Relaxed structures: P42/mnm TiO2(110) on Ibam Ba2ZnBi2(110)

3 cells of TiO2(110) on 1 of Ba2ZnBi2(110), with [1-1-1] along [001]; the film is strained by +0.5% and −1.0% in the plane and +0.4% along its normal. The learned potential PET-MAD placed the film on the substrate, for up to three pairs of terminations. DFT then relaxed up to 6 Å on each side of the interface, with the rest of the substrate held and the rest of the film rigid, and the same atoms of each slab alone.

The interface (16 Ba, 16 Bi, 72 O, 36 Ti and 8 Zn atoms), relaxed in r2SCAN+rVV10:
148
Lattice="7.094 0 0 -3.547 8.0675 0 0 0 60.48" pbc="T T F"
Ba 3.542 1.131 7.564
Bi -0.003 1.103 8.027
Ba -0.001 4.511 9.186
Bi 3.542 3.931 9.482
Zn 1.706 1.845 10.18
Zn 5.381 1.844 10.178
Bi -0.003 7.771 10.769
Ba 3.545 7.163 11.115
Bi -0.003 2.594 12.279
Ba 3.547 2.62 12.944
Ba 0 5.844 13.878
Bi 3.547 5.857 14.57
Ba 0 1.25 15.641
Bi 3.547 0.684 16.04
Zn -1.774 6.613 16.667
Zn 1.774 6.613 16.667
Bi 0 4.474 17.294
Ba 3.547 3.907 17.693
Bi 3.547 7.368 18.764
Ba 0 7.381 19.456
Ba 0 2.538 20.391
Bi 3.547 2.55 21.083
Ba 3.547 6.011 22.154
Bi 0 5.445 22.552
Zn 1.774 3.306 23.18
Zn 5.321 3.306 23.18
Bi 0 1.168 23.807
Ba 3.547 0.601 24.205
Bi 3.547 4.062 25.277
Ba 0 4.075 25.969
Ba 3.547 7.299 26.903
Bi -0.027 7.301 27.519
Ba 3.548 2.685 28.688
Bi -0.013 2.119 29.068
Zn 1.655 7.828 29.668
Zn -1.703 7.937 29.698
Bi 3.548 5.852 30.266
Ba -0.136 5.21 31.498
Bi 3.595 0.742 31.698
Ba -0.06 0.72 32.304
O -0.809 5.275 34.027
O 0.369 2.581 34.083
O -2.02 7.992 34.15
O 6.191 0.388 35.11
O 5.002 3.086 35.146
Ti -0.24 3.885 35.195
O 1.593 4.774 35.187
O 3.833 5.784 35.183
Ti -1.433 6.6 35.198
O 2.755 2.088 35.282
O 0.395 7.442 35.264
Ti 1.01 1.244 35.439
Ti 4.485 1.231 35.503
Ti 3.32 3.949 35.538
Ti 2.104 6.612 35.553
O 0.306 2.594 36.64
O -0.86 5.267 36.615
O -2.039 7.956 36.662
O 4.52 1.254 37.316
O 3.327 3.954 37.332
O 2.143 6.632 37.341
Ti -0.834 5.278 38.518
O -0.231 0.726 38.637
O 2.12 1.781 38.606
Ti 0.341 2.595 38.631
O -1.413 3.413 38.63
O 0.939 4.463 38.608
O -2.596 6.105 38.634
O -0.245 7.157 38.607
Ti -2.014 7.956 38.639
Ti 3.894 2.584 38.693
Ti 2.713 5.278 38.726
Ti 1.53 7.978 38.704
O 4.489 1.249 39.91
O 3.306 3.938 39.91
O 2.124 6.627 39.91
O 0.354 2.595 40.616
O -0.828 5.284 40.616
O -2.01 7.973 40.616
O 6.24 0.429 41.89
Ti 0.945 1.25 41.893
Ti 4.491 1.25 41.892
O 2.741 2.072 41.893
O 5.058 3.118 41.89
Ti -0.238 3.939 41.893
Ti 3.309 3.939 41.892
O 1.559 4.761 41.893
O 3.875 5.807 41.89
Ti -1.42 6.628 41.893
Ti 2.126 6.628 41.892
O 0.376 7.45 41.893
O 0.351 2.593 43.168
O -0.832 5.282 43.168
O -2.014 7.972 43.168
O 4.492 1.25 43.874
O 3.31 3.94 43.874
O 2.128 6.629 43.874
O 2.102 1.773 45.148
Ti 0.353 2.594 45.15
O 0.92 4.462 45.148
Ti -0.83 5.284 45.15
O -0.263 7.152 45.148
Ti -2.012 7.973 45.15
O -0.215 0.727 45.151
Ti 3.901 2.595 45.15
O -1.397 3.417 45.151
Ti 2.718 5.284 45.15
O -2.58 6.106 45.151
Ti 1.536 7.973 45.15
O 4.489 1.249 46.425
O 3.306 3.938 46.425
O 2.124 6.627 46.425
O 0.354 2.595 47.131
O -0.828 5.284 47.131
O -2.01 7.973 47.131
Ti 1.021 1.29 48.31
Ti -0.161 3.979 48.31
Ti -1.343 6.668 48.31
O 6.271 0.438 48.421
O 2.721 2.062 48.416
O 5.089 3.127 48.421
O 1.539 4.751 48.416
O 3.907 5.816 48.421
O 0.356 7.44 48.416
Ti 4.545 1.294 48.529
Ti 3.363 3.983 48.529
Ti 2.18 6.672 48.529
O 0.355 2.593 49.668
O -0.827 5.283 49.668
O -2.01 7.972 49.668
O 4.486 1.249 50.383
O 3.304 3.938 50.383
O 2.122 6.628 50.383
Ti 0.351 2.587 51.468
Ti -0.832 5.276 51.468
Ti -2.014 7.965 51.468
O -0.172 0.744 51.793
O 2.055 1.744 51.797
O -1.354 3.433 51.793
O 0.873 4.433 51.797
O -2.537 6.122 51.793
O -0.31 7.122 51.797
Ti 3.898 2.582 51.861
Ti 2.716 5.271 51.861
Ti 1.534 7.961 51.861
O 4.49 1.243 52.932
O 3.307 3.933 52.932
O 2.125 6.622 52.932

The strained slab of P42/mnm TiO2(110) alone (72 O and 36 Ti atoms), relaxed in r2SCAN+rVV10:
108
Lattice="7.094 0 0 -3.547 8.0675 0 0 0 32" pbc="T T F"
O 0.331 2.585 6.594
O -0.85 5.275 6.595
O -2.033 7.964 6.595
O 6.172 0.395 7.712
Ti 0.922 1.241 7.667
O 2.766 2.087 7.717
O 4.99 3.083 7.713
Ti -0.26 3.929 7.665
O 1.584 4.776 7.717
O 3.807 5.772 7.712
Ti -1.444 6.619 7.664
O 0.401 7.465 7.717
Ti 4.47 1.24 8.036
Ti 3.287 3.929 8.036
Ti 2.104 6.619 8.036
O 0.332 2.585 9.145
O -0.849 5.275 9.145
O -2.032 7.965 9.145
O 4.475 1.244 9.841
O 3.293 3.932 9.841
O 2.11 6.622 9.841
Ti 0.382 2.612 11.001
Ti -0.801 5.301 10.999
Ti -1.984 7.99 11
O -0.257 0.712 11.115
O 2.113 1.774 11.105
O -1.439 3.401 11.115
O 0.931 4.463 11.105
O -2.621 6.09 11.116
O -0.252 7.153 11.105
Ti 3.943 2.612 11.202
Ti 2.761 5.301 11.203
Ti 1.578 7.99 11.202
O 4.47 1.241 12.39
O 3.288 3.93 12.39
O 2.106 6.619 12.39
O 0.336 2.587 13.096
O -0.846 5.276 13.096
O -2.029 7.966 13.096
O 6.222 0.421 14.37
Ti 0.927 1.242 14.372
Ti 4.473 1.242 14.372
O 2.723 2.064 14.373
O 5.04 3.11 14.37
Ti -0.256 3.931 14.372
Ti 3.29 3.931 14.372
O 1.54 4.753 14.373
O 3.857 5.799 14.37
Ti -1.438 6.62 14.372
Ti 2.108 6.62 14.372
O 0.358 7.443 14.373
O 0.332 2.586 15.647
O -0.85 5.275 15.647
O -2.032 7.964 15.647
O 4.474 1.243 16.353
O 3.292 3.932 16.353
O 2.109 6.621 16.353
O -0.233 0.72 17.63
O 2.084 1.766 17.627
Ti 0.334 2.587 17.629
Ti 3.882 2.587 17.63
O -1.415 3.409 17.63
O 0.901 4.455 17.627
Ti -0.848 5.276 17.629
Ti 2.7 5.276 17.63
O -2.598 6.098 17.63
O -0.281 7.144 17.627
Ti -2.03 7.965 17.629
Ti 1.518 7.965 17.63
O 4.47 1.241 18.905
O 3.288 3.93 18.905
O 2.106 6.619 18.905
O 0.336 2.587 19.611
O -0.846 5.276 19.611
O -2.029 7.966 19.611
Ti 1.003 1.282 20.79
Ti -0.179 3.972 20.79
Ti -1.362 6.661 20.79
O 6.253 0.43 20.901
O 2.703 2.054 20.896
O 5.071 3.119 20.901
O 1.521 4.743 20.896
O 3.888 5.809 20.901
O 0.338 7.432 20.896
Ti 4.527 1.286 21.009
Ti 3.345 3.975 21.009
Ti 2.162 6.664 21.009
O 0.337 2.586 22.148
O -0.846 5.275 22.148
O -2.028 7.964 22.148
O 4.468 1.242 22.862
O 3.286 3.931 22.862
O 2.103 6.62 22.862
Ti 0.332 2.579 23.947
Ti -0.85 5.269 23.947
Ti -2.032 7.958 23.947
O -0.19 0.736 24.273
O 2.037 1.736 24.277
Ti 3.88 2.575 24.341
O -1.373 3.426 24.273
O 0.854 4.425 24.277
Ti 2.698 5.264 24.341
O -2.555 6.115 24.273
O -0.328 7.114 24.277
Ti 1.515 7.953 24.341
O 4.471 1.236 25.411
O 3.289 3.925 25.411
O 2.107 6.614 25.411
